Relaxed structures: V8Pd

In V8Pd at 3 GPa, every V atom was replaced by Hf or Ta. Each began in the structure of V8Pd, and the atoms and the lattice relaxed at 3 GPa within its symmetry.

V8Pd (I4/mmm), at 3 GPa, relaxed in TM (VASP):
{"group": "I4/mmm", "cell": {"a": 8.86, "c": 3.034}, "sites": [["Pd", "2a", 0, 0, 0], ["V", "8h", 0.1714, 0.1714, 0.5], ["V", "8i", 0, 0.3349, 0]]}

V8Pd (I4/mmm), at 3 GPa, relaxed in HSE06 (our DFT code):
{"group": "I4/mmm", "cell": {"a": 8.799, "c": 3.021}, "sites": [["Pd", "2a", 0, 0, 0], ["V", "8h", 0.1721, 0.1721, 0.5], ["V", "8i", 0, 0.3343, 0]]}

Hf8Pd (I4/mmm), at 3 GPa, relaxed in r2SCAN (our DFT code):
{"group": "I4/mmm", "cell": {"a": 10.642, "c": 3.258}, "sites": [["Hf", "8h", 0.1608, 0.1608, 0.5], ["Hf", "8i", 0, 0.3341, 0], ["Pd", "2a", 0, 0, 0]]}

Hf8Pd (I4/mmm), at 3 GPa, relaxed in PBEsol (our DFT code):
{"group": "I4/mmm", "cell": {"a": 10.563, "c": 3.201}, "sites": [["Hf", "8h", 0.161, 0.161, 0.5], ["Hf", "8i", 0, 0.3333, 0], ["Pd", "2a", 0, 0, 0]]}

Hf8Pd (I4/mmm), at 3 GPa, relaxed in r2SCAN+SOC (our DFT code):
{"group": "I4/mmm", "cell": {"a": 10.634, "c": 3.254}, "sites": [["Hf", "8h", 0.1608, 0.1608, 0.5], ["Hf", "8i", 0, 0.3343, 0], ["Pd", "2a", 0, 0, 0]]}

Ta8Pd (I4/mmm), at 3 GPa, relaxed in r2SCAN (our DFT code):
{"group": "I4/mmm", "cell": {"a": 9.64, "c": 3.368}, "sites": [["Pd", "2a", 0, 0, 0], ["Ta", "8h", 0.1671, 0.1671, 0.5], ["Ta", "8i", 0, 0.3319, 0]]}

Ta8Pd (I4/mmm), at 3 GPa, relaxed in PBEsol (our DFT code):
{"group": "I4/mmm", "cell": {"a": 9.588, "c": 3.338}, "sites": [["Pd", "2a", 0, 0, 0], ["Ta", "8h", 0.1669, 0.1669, 0.5], ["Ta", "8i", 0, 0.3315, 0]]}

Ta8Pd (I4/mmm), at 3 GPa, relaxed in r2SCAN+SOC (our DFT code):
{"group": "I4/mmm", "cell": {"a": 9.637, "c": 3.368}, "sites": [["Pd", "2a", 0, 0, 0], ["Ta", "8h", 0.1671, 0.1671, 0.5], ["Ta", "8i", 0, 0.3321, 0]]}

Ta8Pd (I4/mmm), at 3 GPa, relaxed in TM (VASP):
{"group": "I4/mmm", "cell": {"a": 9.623, "c": 3.358}, "sites": [["Pd", "2a", 0, 0, 0], ["Ta", "8h", 0.167, 0.167, 0.5], ["Ta", "8i", 0, 0.3319, 0]]}

Ta8Pd (I4/mmm), at 3 GPa, relaxed in HSE06 (our DFT code):
{"group": "I4/mmm", "cell": {"a": 9.644, "c": 3.372}, "sites": [["Pd", "2a", 0, 0, 0], ["Ta", "8h", 0.1674, 0.1674, 0.5], ["Ta", "8i", 0, 0.3322, 0]]}
